Relaxed structures: Ir3Rh on amorphous HfO2

The learned potential PET-MAD made the oxide and the electrode by melting and quenching. DFT then relaxed the atoms toward forces of 0.1 eV/Å.

A periodic stack of oxide and electrode (Hf42Ir65O84Rh21), relaxed in r2SCAN:
212
Lattice="10.5 0 0 0 10.5 0 0 0 27.1251" pbc="T T T"
Hf 6.055 3.932 0.027
Hf 2.267 4.823 0.128
Hf 1.192 1.356 0.261
O 7.869 5.191 0.61
Hf 10.325 8.533 0.645
Hf 7.784 1.152 0.654
O 9.714 2.044 0.666
O 5.782 1.988 0.831
O 1.158 9.997 1.127
O 10.493 4.675 1.282
O 8.892 9.897 1.289
O 1.363 7.516 1.609
O 6.755 7.291 1.697
O 3.856 9.482 1.762
O 6.482 10.174 1.766
O 5.649 4.585 1.943
O 2.429 5.216 2.031
O 1.286 2.235 2.134
O 7.817 2.772 2.128
O 9.415 7.381 2.095
Hf 9.853 3.082 2.58
Hf 7.393 5.48 2.625
Hf 7.918 8.691 2.723
Hf 0.735 5.928 2.842
Hf 2.168 8.979 2.797
O 4.008 1.41 2.944
Hf 5.598 2.838 2.978
Hf 5.135 10.232 3.264
O 9.255 4.949 3.488
O 1.398 0.083 3.719
Hf 2.334 2.308 3.818
O 1.027 3.947 4.012
O 6.341 1.307 4.115
O 7.65 6.831 4.14
O 9.369 1.955 4.19
O 1.335 7.48 4.186
O 4.067 3.449 4.344
O 6.872 4.047 4.272
O 3.754 8.996 4.265
O 6.416 9.025 4.317
O 9.042 9.444 4.258
Hf 10.383 0.346 4.995
Hf 7.59 2.304 5.412
O 1.293 1.865 5.508
Hf 8.592 5.677 5.494
O 5.143 6.042 5.609
O 0.107 5.675 5.798
Hf 4.598 7.905 5.759
Hf 7.711 9.159 5.965
Hf 4.557 4.251 6.145
O 8.299 0.547 6.185
Hf 0.64 3.677 6.219
O 8.922 3.728 6.167
Hf 0.93 7.492 6.232
O 0.59 9.443 6.218
O 8.96 7.563 6.354
O 5.968 2.812 6.526
O 2.599 4.076 6.563
O 2.884 7.383 6.626
O 5.91 8.841 6.871
Rh 8.563 4.679 8.231
Rh 0.324 9.991 8.176
Rh 8.669 7.932 8.436
Ir 10.358 2.161 8.471
Ir 6.098 3.453 8.498
Rh 2.142 3.679 8.637
Ir 2.338 6.506 8.627
Rh 6.402 6.145 8.913
Ir 8.565 0.014 9.18
Ir 1.945 1.073 9.515
Ir 6.351 8.892 9.539
Ir 2.292 8.997 9.466
Ir 4.239 4.874 9.604
Ir 4.124 2.268 9.696
Ir 8.26 2.546 9.753
Rh 0.282 7.424 9.948
Rh 6.289 1.017 10.031
Ir 0.198 4.617 10.08
Ir 4.202 7.441 10.138
Ir 8.551 6.023 10.292
Ir 0.217 10.018 10.745
Ir 4.18 10.13 10.723
Ir 8.509 8.584 10.932
Ir 0.081 2.147 11.135
Ir 6.141 3.614 11.077
Ir 2.166 5.936 11.137
Ir 2.446 3.335 11.419
Ir 6.428 6.973 11.412
Rh 8.391 0.715 11.679
Rh 8.713 3.95 11.838
Rh 1.824 8.351 12.11
Ir 2.133 0.686 12.188
Ir 4.541 1.908 12.224
Ir 4.503 5.406 12.162
Ir 10.294 6.132 12.23
Ir 6.324 9.529 12.167
Ir 4.274 8.039 12.694
Ir 10.004 8.988 13.121
Ir 0.387 3.655 13.187
Rh 6.923 5.115 13.23
Rh 7.076 2.35 13.305
Ir 10.256 1.065 13.608
Ir 7.915 7.574 13.555
Ir 2.466 5.147 13.735
Ir 4.117 10.409 13.751
Ir 2.673 2.433 14.128
Ir 7.903 10.317 14.055
Ir 4.795 3.802 14.156
Ir 0.932 7.2 14.302
Ir 9.391 5.413 14.521
Rh 1.613 9.825 14.485
Ir 4.632 6.41 14.697
Ir 5.903 8.717 14.695
Ir 9.136 2.919 15.039
Rh 6.027 0.729 15.514
Ir 6.673 3.224 15.675
Ir 1.084 4.038 15.652
Ir 7.077 5.932 15.656
Ir 3.539 8.64 15.837
Ir 9.056 7.606 15.95
Ir 9.762 10.13 15.858
Ir 0.988 1.499 15.954
Ir 3.474 0.82 16.146
Ir 2.489 6.176 16.139
Ir 3.596 3.688 16.602
Ir 0.968 8.254 16.663
Ir 7.448 9.396 16.864
Ir 8.197 1.496 17.087
Ir 5.49 7.377 17.1
Ir 8.321 4.221 17.332
Rh 10.409 5.789 17.268
Ir 5.803 4.723 17.628
Rh 5.51 2.07 17.658
Ir 10.405 3.037 17.744
Ir 5.022 9.928 17.662
Rh 7.826 6.634 18.067
Ir 2.422 9.783 18.066
Ir 0.097 0.498 18.229
Ir 2.258 1.939 18.216
Ir 3.639 5.897 18.376
Rh 9.527 8.672 18.369
Rh 1.632 4.438 18.918
Rh 1.387 7.19 18.914
Rh 7.012 0.388 19.014
Ir 3.979 8.181 19.199
Ir 4.102 3.574 19.272
O 7.513 6.218 20.023
O 8.812 8.758 20.486
O 3.601 1.979 20.633
O 7.394 1.811 20.742
O 0.362 6.736 20.71
O 5.085 7.544 20.902
O 6.531 9.949 20.894
Hf 2.041 0.568 21.045
O 10.477 0.096 21.088
O 5.342 3.646 21.098
O 9.28 4.111 21.128
Hf 7.372 4.433 21.109
Hf 7.079 7.836 21.202
Hf 0.564 4.837 21.287
O 1.965 8.962 21.33
Hf 5.493 1.256 21.533
Hf 0.063 8.503 21.531
Hf 8.398 0.243 21.622
O 3.991 10.329 21.575
O 1.392 2.683 21.97
Hf 3.421 3.48 22.049
O 2.555 5.286 22.08
Hf 3.78 8.433 22.107
O 7.147 6.123 22.383
O 7.908 9.009 22.872
O 4.433 2.12 23.146
O 7.345 3.718 23.09
O 1.821 0.363 23.198
O 6.801 0.816 23.168
O 9.323 1.28 23.181
O 0.346 5.737 23.303
O 0.053 8.46 23.536
O 4.979 8.89 23.659
Hf 0.606 1.944 23.813
O 4.554 5.846 23.808
O 2.686 7.704 23.769
Hf 6.521 5.359 24.145
Hf 2.248 5.608 24.079
O 2.562 3.535 24.199
Hf 7.832 2.237 24.438
Hf 6.711 9.619 24.506
O 6.699 7.419 24.714
Hf 1.623 9.382 24.706
O 9.722 3.085 24.798
Hf 9.924 6.9 24.845
O 5.863 3.398 25.072
Hf 4.125 2.36 25.195
Hf 4.478 7.46 25.207
O 8.395 5.532 25.262
O 5.224 0.631 25.367
O 0.725 0.609 25.471
O 7.792 0.455 25.75
O 0.525 5.551 25.873
O 3.289 9.121 25.901
O 3.01 6.202 25.951
O 0.721 8.144 25.954
O 5.692 5.795 26.232
O 8.849 7.959 26.333
O 7.798 2.946 26.453
O 5.779 8.704 26.47
O 1.185 3.234 26.593
Hf 9.609 4.093 26.581
O 3.128 1.23 26.732
O 3.954 3.754 26.819
Hf 7.184 7.017 26.839
Hf 4.506 10.247 27.074

A periodic stack of oxide and electrode (Hf42Ir65O84Rh21), relaxed in r2SCAN:
212
Lattice="10.5 0 0 0 10.5 0 0 0 26.7456" pbc="T T T"
O 6.592 0.788 0.061
Hf 8.311 5.493 0.128
O 9.649 0.315 0.182
Hf 2.813 1.913 0.387
Hf 6.253 2.795 0.699
O 3.967 8.278 0.682
O 3.767 5.711 0.794
Hf 5.606 6.637 0.812
Hf 5.061 10.088 0.773
O 8.319 3.483 0.873
O 9.232 8.415 1.08
O 6.569 8.772 1.107
O 9.905 5.521 1.404
O 4.547 1.494 1.644
O 1.993 3.384 1.639
Hf 10.32 3.523 1.613
O 1.816 0.656 1.754
O 7.374 6.3 1.883
Hf 10.462 9.922 1.868
O 1.36 8.304 2.016
O 5.508 4.139 2.151
Hf 3.504 4.574 2.457
Hf 7.77 8.181 2.665
O 8.552 10.151 2.733
O 10.124 1.847 2.773
O 6.79 2.108 2.78
Hf 0.433 6.602 2.84
O 5.024 7.049 2.795
Hf 3.312 8.162 2.844
O 4.527 9.802 2.77
O 2.437 6.169 3.007
O 0.286 4.531 3.495
O 9.473 7.755 3.648
Hf 4.84 1.141 3.755
Hf 1.59 1.412 3.781
Hf 8.303 1.225 3.909
O 3.279 2.759 3.89
Hf 6.57 3.967 3.9
O 0.545 10.135 3.89
O 4.594 4.988 4.275
O 6.742 8.331 4.406
O 8.479 3.251 4.517
O 6.517 0.399 4.638
O 3.112 0.344 4.719
O 1.016 7.325 4.78
Hf 5.372 6.856 4.942
O 3.595 7.862 4.889
O 5.579 2.768 5.075
O 7.039 5.575 5.079
Hf 10.249 3.92 5.321
O 0.7 2.129 5.438
Hf 10.341 8.911 5.367
O 8.874 0.08 5.546
Hf 3.921 3.733 5.87
O 1.993 4.57 5.873
O 9.809 5.721 6.047
Hf 2.346 6.595 6.051
Hf 6.993 9.528 6.135
O 8.713 8.211 6.369
O 4.271 5.8 6.522
O 1.354 9.447 6.582
O 5.006 9.943 6.594
O 3.508 1.94 6.743
Hf 8.005 6.375 6.723
O 6.248 7.584 6.749
Hf 3.119 10.482 6.811
Rh 8.729 0.854 7.505
Rh 0.372 2.31 7.615
Ir 10.485 5.742 8.058
Ir 8.588 3.528 8.21
Rh 2.244 4.128 8.162
Ir 1.743 7.944 8.183
Ir 4.092 6.11 8.59
Ir 4.282 2.257 8.694
Ir 5.284 10.207 8.681
Ir 6.036 4.222 8.78
Ir 6.174 7.765 8.911
Ir 6.881 1.771 9.038
Ir 8.082 5.924 9.287
Ir 8.004 9.763 9.418
Ir 1.919 2.011 9.728
Ir 10.076 7.815 9.685
Ir 9.883 1.24 9.811
Ir 0.128 3.856 9.795
Ir 1.723 6.093 9.911
Ir 3.6 8.372 9.993
Ir 1.349 9.91 10.013
Ir 3.575 4.246 10.433
Rh 5.838 5.869 10.718
Ir 3.695 0.496 10.806
Ir 7.752 3.787 10.8
Ir 5.859 9.426 11.021
Ir 5.453 2.538 11.075
Ir 7.83 7.713 11.116
Rh 9.779 5.742 11.425
Ir 7.729 1.047 11.463
Ir 9.688 9.644 11.546
Ir 1.26 7.835 11.796
Ir 3.483 6.434 11.926
Ir 1.12 1.015 12.065
Ir 9.831 3.027 12.116
Ir 1.501 4.622 12.255
Ir 3.282 2.617 12.521
Ir 3.593 9.053 12.605
Ir 5.784 7.447 12.814
Ir 5.288 0.681 12.949
Ir 5.122 4.556 12.904
Ir 7.606 5.536 12.939
Ir 7.485 9.518 13.187
Rh 7.304 2.861 13.327
Ir 9.404 7.611 13.312
Ir 9.359 0.951 13.642
Rh 0.758 9.448 13.754
Ir 9.967 4.973 13.971
Rh 0.96 2.727 14.136
Ir 2.81 0.616 14.154
Rh 2.431 7.243 14.161
Ir 2.95 4.514 14.394
Rh 4.938 2.646 14.738
Ir 5.27 9.146 14.753
Ir 4.763 6.472 15.011
Ir 7.355 7.363 14.973
Ir 6.933 0.824 15.078
Ir 6.615 4.563 15.263
Ir 9.055 9.463 15.345
Rh 0.243 7.131 15.447
Rh 8.915 2.74 15.588
Ir 0.655 0.618 15.755
Rh 2.471 9.222 15.943
Ir 2.65 2.489 16.191
Ir 0.905 4.639 16.165
Ir 4.433 0.571 16.357
Ir 8.83 5.26 16.403
Ir 4.279 4.457 16.686
Ir 2.681 6.472 16.793
Rh 6.883 9.348 16.936
Ir 4.586 8.242 17.15
Ir 6.431 6.42 17.174
Rh 8.728 7.685 17.255
Ir 9.066 0.627 17.404
Ir 0.285 9.123 17.4
Ir 0.421 2.494 17.541
Ir 6.604 1.389 17.633
Ir 2.162 0.505 17.956
Rh 0.416 6.464 17.984
Rh 6.256 4.009 18.067
Ir 8.525 2.98 18.161
Ir 4.197 2.291 18.357
Rh 2.311 4.308 18.442
Rh 2.483 8.369 18.551
Rh 4.831 10.181 18.709
Rh 4.439 6.12 18.767
O 7.602 3.997 19.699
O 9.804 6.456 19.652
Hf 7.732 6.223 19.775
O 1.956 0.582 20.011
O 7.319 8.054 20.235
Hf 0.81 2.273 20.275
O 4.605 2.387 20.468
O 1.281 4.253 20.478
O 5.784 5.717 20.514
O 5.038 9.951 20.754
Hf 5.871 3.815 21.061
O 9.678 1.997 21.195
Hf 3.57 0.71 21.301
Hf 0.36 5.996 21.277
O 2.521 6.143 21.601
O 8.809 5.649 21.734
Hf 6.694 9.163 21.681
O 8.659 10.017 21.825
O 2.186 2.281 21.924
O 7.342 3.171 22.29
O 2.582 9.682 22.345
O 0.541 7.72 22.404
Hf 2.556 4.181 22.479
Hf 8.412 1.408 22.611
O 6.525 0.559 22.697
O 4.588 4.141 22.732
Hf 2.866 7.712 22.818
O 4.955 7.968 22.825
O 0.504 4.751 23.005
O 7.729 8.037 23.103
Hf 9.689 8.946 23.232
Hf 8.492 4.557 23.345
O 4.106 0.952 23.415
O 0.337 0.126 23.802
O 9.346 2.734 23.947
O 6.712 5.338 23.921
O 2.38 6.271 24.2
Hf 2.5 0.067 24.262
Hf 6.275 7.342 24.278
O 2.68 3.799 24.512
O 8.287 0.444 24.622
Hf 5.849 0.734 24.601
O 2.662 8.688 24.802
Hf 4.948 4.26 24.863
O 6.193 2.679 25.004
Hf 0.9 4.799 25.069
O 9.328 5.258 25.116
O 9.461 8.497 25.106
O 6.169 9.267 25.215
Hf 10.099 1.404 25.304
O 4.735 6.413 25.373
O 1.616 1.219 25.665
O 3.994 0.409 25.947
Hf 2.875 7.046 26.064
O 7.293 7.138 26.106
O 0.272 3.216 26.346
Hf 8.146 9.335 26.277
O 1.278 6.048 26.511
O 4.285 3.209 26.57
O 6.35 4.788 26.589

A periodic stack of oxide and electrode (Hf42Ir65O84Rh21), relaxed in r2SCAN:
212
Lattice="10.5 0 0 0 10.5 0 0 0 26.9512" pbc="T T T"
O 2.925 7.832 0.332
Hf 4.881 5.507 0.448
Hf 1.132 0.891 0.55
O 9.3 7.368 0.667
O 7.411 9.147 0.738
O 0.725 9.337 0.739
Hf 8.073 3.665 0.784
O 9.366 0.683 0.86
O 7.015 5.378 0.932
Hf 3.911 2.509 1.041
O 5.675 1.149 1.218
Hf 0.979 7.397 1.21
O 3.032 0.376 1.263
O 1.863 3.099 1.441
O 5.327 7.303 1.452
Hf 4.025 9.167 1.585
Hf 7.35 7.331 1.663
O 4.173 4.458 2.034
O 9.781 3.297 2.087
O 7.517 2.682 2.606
O 0.71 5.87 2.559
O 0.733 0.692 2.671
Hf 9.307 1.323 2.799
O 2.517 8.247 2.844
O 10.17 8.26 2.936
O 4.235 2.174 3.064
O 7.754 0.128 3.163
Hf 6.061 1.347 3.257
Hf 0.879 3.932 3.259
O 4.827 9.86 3.387
O 7.091 8.06 3.497
O 7.949 5.711 3.572
Hf 0.962 9.576 3.883
Hf 4.116 3.957 4.1
Hf 9.943 6.689 4.222
O 2.036 2.685 4.322
O 2.42 5.077 4.272
O 4.866 5.934 4.433
Hf 2.895 6.961 4.396
O 9.412 2.268 4.645
O 6.08 3.159 4.618
Hf 8.131 3.873 4.668
O 10.095 4.715 4.687
O 9.856 10.309 4.813
Hf 7.854 9.496 4.859
Hf 6.662 6.664 5.023
O 1.081 7.593 4.999
O 2.483 10.404 5.004
O 6.257 0.574 5.213
Hf 4.522 9.769 5.403
O 8.685 7.654 5.474
O 3.625 8.021 5.86
O 6.182 8.515 5.87
Hf 2.497 1.726 5.957
O 3.966 3.219 6.051
O 7.462 5.173 6.082
Hf 9.381 1.259 6.533
O 7.817 2.589 6.488
Hf 5.702 2.234 6.594
O 4.234 0.794 6.671
O 8.281 10.133 6.746
O 0.796 1.763 6.911
Rh 8.759 8.294 7.722
Rh 3.543 7.677 7.908
Ir 6.211 7.931 7.974
Rh 7.662 5.797 8.146
Rh 7.726 3.232 8.513
Ir 10.091 4.909 8.72
Rh 2.604 5.056 8.71
Ir 5.042 5.791 8.747
Ir 1.083 7.159 8.867
Rh 1.242 1.226 8.965
Ir 4.973 3.258 9.163
Ir 2.49 9.538 9.221
Ir 10.466 9.519 9.158
Rh 6.506 1.084 9.251
Ir 9.04 1.222 9.406
Ir 5.069 9.229 9.824
Ir 9.226 6.972 9.945
Ir 7.809 9.319 9.906
Ir 3.992 1.081 10.223
Ir 0.047 3.045 10.343
Rh 3.189 7.069 10.44
Rh 6.552 7.076 10.436
Ir 7.776 4.689 10.566
Ir 2.76 3.395 10.752
Ir 0.987 5.531 10.833
Ir 5.033 5.069 11.226
Ir 6.151 2.745 11.422
Ir 0.854 8.131 11.412
Rh 1.593 1.159 11.502
Ir 9.745 10.305 11.458
Rh 6.194 0.14 11.652
Ir 3.165 9.399 11.679
Ir 8.638 2.668 12.149
Ir 8.534 7.975 12.215
Ir 9.481 5.264 12.48
Ir 2.835 5.303 12.612
Rh 4.707 7.442 12.746
Ir 3.824 1.935 12.803
Ir 0.873 3.491 12.76
Ir 6.97 5.934 12.892
Ir 8.088 10.294 13.443
Ir 10.351 1.194 13.507
Ir 5.277 4.061 13.692
Ir 2.263 7.726 13.688
Ir 10.497 8.999 13.704
Rh 4.785 10.109 13.669
Ir 6.505 1.753 13.802
Ir 2.203 10.487 13.824
Ir 6.709 8.217 14.145
Ir 8.08 3.924 14.364
Ir 0.929 5.561 14.503
Ir 9.056 6.737 14.509
Ir 2.724 3.519 14.598
Ir 3.838 5.933 14.899
Ir 0.115 3.145 15.288
Ir 4.591 1.948 15.501
Rh 6.452 5.742 15.455
Rh 4.34 8.336 15.471
Ir 8.513 1.486 15.554
Ir 0.529 0.21 15.734
Ir 8.831 9.12 15.741
Rh 6.359 10.394 15.772
Ir 0.615 7.747 15.964
Rh 3.048 10.476 16.25
Ir 4.421 4.131 16.867
Ir 2.235 5.829 16.942
Ir 6.768 8.05 16.861
Rh 2.245 2.509 16.983
Ir 8.631 3.737 16.966
Ir 8.628 6.283 17.026
Ir 6.489 2.362 17.427
Ir 4.569 6.62 17.533
Ir 10.218 1.707 17.631
Ir 2.501 8.33 17.761
Rh 0.541 4.243 17.858
Ir 4.893 9.511 17.865
Ir 10.264 9.483 17.91
Ir 7.864 10.495 17.899
Ir 4.267 1.383 18.088
Ir 6.569 4.989 18.054
Ir 0.327 6.847 18.4
Ir 1.812 0.37 18.517
Rh 8.436 7.996 18.926
Ir 8.338 2.247 19.174
Rh 8.945 4.961 19.287
Ir 6.006 7.692 19.263
O 4.41 1.674 20.138
O 3.752 5.182 20.172
Hf 1.872 4.957 20.26
O 0.917 0.334 20.498
O 0.788 6.697 20.542
Hf 1.178 8.799 20.46
O 9.412 8.667 20.665
O 1.668 3.037 20.89
Hf 5.47 5.574 20.986
Hf 2.626 1.226 21.122
O 8.14 1.955 21.119
O 5.429 7.676 21.198
Hf 6.02 1.728 21.444
O 6.193 3.727 21.365
O 9.795 4.579 21.44
O 2.93 9.462 21.403
O 6.562 10.227 21.64
Hf 9.519 6.744 21.907
O 7.518 5.88 22.001
Hf 8.534 9.823 22.019
Hf 4.798 9.301 22.166
Hf 8.031 3.846 22.428
O 2.074 5.092 22.382
O 0.503 8.32 22.44
O 4.358 0.904 22.538
Hf 0.814 3.538 22.783
O 4.84 5.78 22.92
O 8.084 8.142 22.896
O 1.858 1.726 23.081
O 6.918 2.162 23.308
O 9.798 0.105 23.35
O 9.531 2.926 23.6
O 9.79 5.909 23.68
Hf 6.594 6.74 23.821
O 5.272 8.471 23.882
Hf 0.865 9.275 24.122
O 4.205 3.348 24.188
O 7.105 4.649 24.186
Hf 3.217 5.321 24.18
O 2.443 7.201 24.403
Hf 3.38 1.443 24.468
O 1.509 4.095 24.603
O 2.834 9.88 24.566
Hf 6.071 3.081 24.916
Hf 9.371 1.481 25.036
O 5.277 1.136 25.235
O 10.221 8.207 25.287
O 4.889 6.383 25.442
Hf 3.82 8.195 25.429
O 7.617 7.029 25.47
O 8.125 10.363 25.458
O 0.337 0.132 25.636
Hf 9.459 6.308 25.602
O 7.694 2.332 26.172
O 2.72 1.946 26.292
O 0.138 2.393 26.341
O 3.166 4.783 26.458
Hf 6.456 0.19 26.593
Hf 1.216 4.096 26.606
O 9.401 4.545 26.581
O 0.848 6.103 26.648
O 4.932 9.403 26.695
Hf 9.315 9.33 26.829
O 5.476 3.541 26.891

A periodic stack of oxide and electrode (Hf42Ir65O84Rh21), relaxed in r2SCAN:
212
Lattice="10.5 0 0 0 10.5 0 0 0 26.8676" pbc="T T T"
Hf 5.485 1.505 0.034
Hf 3.159 8.945 0.096
Hf 8.154 4.299 0.278
Hf 5.526 6.47 0.289
O 1.93 0.078 0.745
O 4.54 10.337 0.738
O 6.819 8.273 0.76
O 7.071 0.503 0.989
O 9.655 7.55 0.994
O 1.525 5.253 1.236
O 1.686 7.837 1.294
O 9.614 10.041 1.421
O 4.088 5.198 1.468
O 6.998 5.565 1.454
O 4.246 7.771 1.514
O 9.554 4.844 1.724
O 0.035 2.046 1.774
O 5.107 2.368 1.764
O 2.559 2.806 1.796
O 7.824 3.096 2.089
Hf 5.901 9.524 2.145
Hf 8.547 1.248 2.282
Hf 0.625 3.848 2.527
Hf 2.817 6.56 2.511
Hf 2.544 0.803 2.568
Hf 10.458 8.299 2.709
Hf 4.339 3.686 2.918
Hf 7.978 5.124 3.227
O 1.225 9.91 3.223
O 4.089 10.22 3.288
O 7.356 10.472 3.385
O 8.976 6.934 3.493
O 2.376 4.439 3.71
O 5.792 4.876 3.694
O 1.23 7.048 3.762
O 5.93 8.354 3.772
O 9.472 1.221 4.144
O 9.635 3.987 4.119
O 3.753 6.966 4.289
O 1.848 1.544 4.457
O 4.372 2.632 4.631
O 9.819 9.047 4.628
Hf 4.608 9.074 4.996
O 7.516 5.856 5.243
Hf 0.831 10.378 5.168
Hf 7.928 10.44 5.335
Hf 5.443 5.804 5.497
Hf 8.913 7.279 5.526
Hf 9.434 2.631 5.61
O 2.415 9.049 5.589
O 5.765 0.099 5.685
Hf 2.639 3.279 5.689
Hf 2.127 6.87 5.705
O 7.53 2.021 5.801
O 3.239 5.205 6.125
O 7.815 8.705 6.232
Hf 5.518 2.081 6.308
O 0.736 3.232 6.301
O 0.184 6.56 6.256
O 9.744 0.589 6.402
O 5.78 4.111 6.44
O 5.119 7.636 6.381
O 3.605 2.196 7.035
Rh 2.194 8.759 7.769
Rh 0.565 2.519 8.236
Rh 6.715 4.274 8.283
Ir 4.812 8.357 8.268
Rh 9.004 0.43 8.425
Ir 0.343 6.759 8.366
Rh 4.617 2.1 8.912
Ir 2.985 6.465 8.926
Ir 6.203 0.016 8.985
Rh 9.272 4.117 9.023
Ir 8.21 6.443 9.12
Ir 0.982 0.099 9.235
Ir 5.617 6.2 9.383
Ir 7.504 2.212 9.514
Ir 3.547 10.3 9.586
Ir 1.266 4.606 9.686
Ir 9.518 8.66 9.665
Ir 3.843 4.3 9.904
Ir 2.19 2.18 10.159
Ir 1.607 8.28 10.219
Ir 6.832 8.301 10.171
Rh 9.964 1.837 10.47
Ir 7.387 4.525 10.811
Ir 4.236 8.001 10.807
Ir 8.069 10.498 10.85
Ir 10.262 6.48 10.87
Ir 5.59 2.682 11.174
Ir 5.444 10.385 11.46
Ir 2.418 6.023 11.648
Ir 9.917 4.125 11.676
Ir 0.164 10.051 11.695
Ir 5.06 5.588 11.861
Rh 2.874 0.475 12.051
Ir 8.646 8.189 12.148
Ir 3.308 3.268 12.225
Rh 7.964 2.28 12.284
Ir 0.958 2.173 12.677
Ir 6.098 7.948 12.729
Ir 2.311 8.463 12.719
Ir 7.273 5.556 13.226
Ir 5.049 1.656 13.448
Rh 9.824 6.147 13.482
Ir 7.234 10.277 13.5
Ir 1.448 4.576 13.585
Ir 9.656 0.69 13.851
Ir 10.438 8.67 13.945
Ir 4.431 9.68 13.862
Rh 4.948 4.301 14.033
Ir 4.063 6.877 14.017
Ir 9.527 3.419 14.133
Rh 1.849 10.433 14.435
Ir 8.005 7.858 14.636
Ir 2.912 2.586 14.696
Ir 7.037 3.028 14.667
Ir 1.575 6.915 14.764
Ir 3.065 5.012 15.622
Ir 8.322 5.259 15.601
Ir 5.674 8.133 15.615
Ir 6.03 0.702 15.655
Ir 0.571 1.906 15.694
Ir 3.114 8.658 15.999
Rh 8.533 1.501 16.158
Rh 0.467 4.694 16.221
Ir 10.336 9.934 16.222
Ir 5.688 5.452 16.283
Ir 3.359 0.695 16.415
Rh 9.968 7.214 16.357
Ir 4.857 2.935 16.596
Ir 7.749 9.512 16.791
Ir 7.327 3.485 17.343
Ir 7.441 7.099 17.314
Ir 2.314 2.964 17.385
Ir 2.079 6.767 17.407
Ir 5.184 9.79 17.651
Ir 10.107 2.854 17.903
Ir 4.724 7.303 17.86
Ir 1.284 0.657 18.145
Ir 9.111 5.271 18.059
Ir 6.847 1.154 18.242
Ir 3.845 4.886 18.168
Rh 0.305 8.624 18.279
Rh 9.256 0.378 18.425
Rh 2.857 8.986 18.547
Rh 4.2 1.401 18.733
Rh 1.229 4.855 18.831
Rh 6.274 5.265 18.849
Hf 8.265 3.347 20.081
O 0.074 7.491 20.103
O 1.127 0.777 20.2
O 7.022 1.759 20.39
O 4.781 0.493 20.672
O 3.792 2.876 20.707
O 2.888 9.294 20.695
O 6.33 4.239 20.819
Hf 0.798 9.211 20.834
O 8.827 5.231 20.859
O 6.859 8.236 20.927
Hf 3.745 4.956 21.035
O 9.698 2.524 21.091
O 1.784 5.274 21.101
Hf 2.895 1.008 21.153
Hf 4.835 8.781 21.224
Hf 7.045 6.218 21.324
O 4.863 6.665 21.309
O 9.562 10.001 21.442
Hf 0.034 6.179 21.625
Hf 5.548 2.306 21.721
O 8.72 7.285 22.444
Hf 7.944 9.198 22.428
Hf 10.159 1.346 22.505
O 0.983 7.896 22.534
O 1.525 0.075 22.563
O 6.002 9.864 22.596
O 3.873 1.44 22.937
O 4.471 4.249 22.856
O 3.855 8.606 23.094
O 6.91 5.571 23.262
O 8.47 0.448 23.355
O 1.257 2.599 23.412
O 6.505 2.63 23.499
O 10.126 5.406 23.513
O 9.245 2.757 23.753
Hf 2.004 8.995 23.873
Hf 5.744 4.334 24.386
Hf 8.478 6.492 24.392
O 7.284 8.364 24.373
Hf 2.626 1.523 24.534
Hf 5.37 9.298 24.465
Hf 0.152 3.814 24.763
Hf 7.946 1.669 24.871
O 1.043 0.219 25.01
O 3.476 10.123 25.118
O 6.226 0.437 25.263
O 9.639 7.832 25.429
O 1.66 5.139 25.574
O 1.852 7.96 25.61
O 3.972 2.482 25.8
O 7.029 5.701 25.772
O 9.029 0.202 25.923
O 4.502 5.082 25.892
O 9.541 5.287 25.933
O 4.75 7.94 25.88
O 1.456 2.619 26.051
O 6.749 3.047 26.085
O 9.364 2.7 26.251
Hf 0.565 6.681 26.599
Hf 0.247 0.995 26.757
Hf 2.894 4.096 26.782
Hf 8.552 8.948 26.822
